CaPbTeO6 (P312)

This crystal was built from SrSnTeO6 (P312; itself a constructed crystal) by replacing Sn by Pb, then replacing Sr by Ca.

We optimised the atoms and lattice with plane-wave r2SCAN in VASP, keeping the symmetry. For comparison we relaxed it with the hybrid HSE06 (VASP), PBEsol (VASP) and the machine-learned potential MACE-MPA-0.

Computing times, on virtual CPUs of a shared Intel Xeon server
Method | k-points | One run
r2SCAN (VASP) | 5×5×5 | not given
PBEsol (VASP) | 5×5×5 | not given
r2SCAN+D3(BJ) (GPAW) | 5×5×5 | 8.3 min on 2 CPUs
TASK (VASP) | 5×5×5 | not given
DD-PBE0 (VASP) | 3×3×3 | not given
HSE06 (VASP) | 3×3×3 | not given
MACE-MPA-0 | n/a | under 1 s on 1 CPU
One run is the wall time to compute the 9-atom cell from scratch, at fixed geometry with those k-points, plus any analysis of its bands, orbitals and charges, which differs between methods. One run of DD-PBE0 (VASP) leaves out the run for its permittivity. Semilocal runs correct the energies, forces and stresses of HSE06 (VASP) for a coarse k-mesh, and a single run's time leaves them out.

Spin-orbit coupling is left out of the properties listed below, though the crystal holds Pb and Te. The HSE06 k-mesh is coarse, which can put its gap about 0.05 eV off.

data_CaPbTeO6
_symmetry_space_group_name_H-M 'P312'
_symmetry_Int_Tables_number 149
_cell_length_a 5.423
_cell_length_b 5.423
_cell_length_c 4.972
_cell_angle_alpha 90
_cell_angle_beta 90
_cell_angle_gamma 120
loop_
_atom_site_label
_atom_site_fract_x
_atom_site_fract_y
_atom_site_fract_z
O1 0.6537 0.033 0.2787
Ca1 0 0 0
Pb1 0.3333 0.6667 0.5
Te1 0.6667 0.3333 0.5

Ca has 6 O at 2.41 Å; Te has 6 O at 1.94 Å; Pb has 6 O at 2.17 Å.

Property | r2SCAN | HSE06 | PBEsol | MACE-MPA-0
Band gap (eV) | 2.26 | 3.49 | 1.72 | n/a
Formation energy (eV/atom) | −1.687 | −1.526 | −1.589 | −1.673
Volume per atom (Å³) | 14.07 | 14.05 | 14.06 | 14.63
Mean static permittivity | n/a | n/a | 11.2 | n/a
Bulk modulus (GPa) | 99 | n/a | 93 | 86
Harmonic-mean electron mass (m_e) | 0.417 | 0.411 | 0.382 | n/a

In r2SCAN the gap is indirect; the valence edge is mainly O p; the conduction edge is mainly O p and Pb s. TASK in the program VASP disagrees on the harmonic-mean electron mass, giving 0.566 m_e. TASK in the program GPAW has no result, as it didn't converge within the allowed steps.

At 0 K, PBEsol finds no imaginary vibration at the zone centre.